Relaxed crystal structures

FeAsO4 (Imma), relaxed in r2SCAN+U:
{"group": "Imma", "cell": {"a": 10.82, "b": 13.55, "c": 6.554}, "sites": [["Fe", "4a", 0, 0, 0], ["Fe", "8g", 0.25, 0.136, 0.25], ["As", "4e", 0, 0.25, 0.0692], ["As", "8g", 0.25, 0.5731, 0.25], ["O", "8h", 0, 0.1447, 0.9373], ["O", "8i", 0.1275, 0.25, 0.2245], ["O", "16j", 0.1361, 0.0156, 0.2093], ["O", "16j", 0.2185, 0.1395, 0.5449]]}

FePO4 (Imma), relaxed in r2SCAN+U:
{"group": "Imma", "cell": {"a": 10.637, "b": 13.128, "c": 6.351}, "sites": [["Fe", "4a", 0, 0, 0], ["Fe", "8g", 0.25, 0.1349, 0.25], ["P", "4e", 0, 0.25, 0.0904], ["P", "8g", 0.25, 0.5727, 0.25], ["O", "8h", 0, 0.1512, 0.967], ["O", "8i", 0.1207, 0.25, 0.2331], ["O", "16j", 0.1395, 0.0067, 0.2166], ["O", "16j", 0.2268, 0.1353, 0.5554]]}
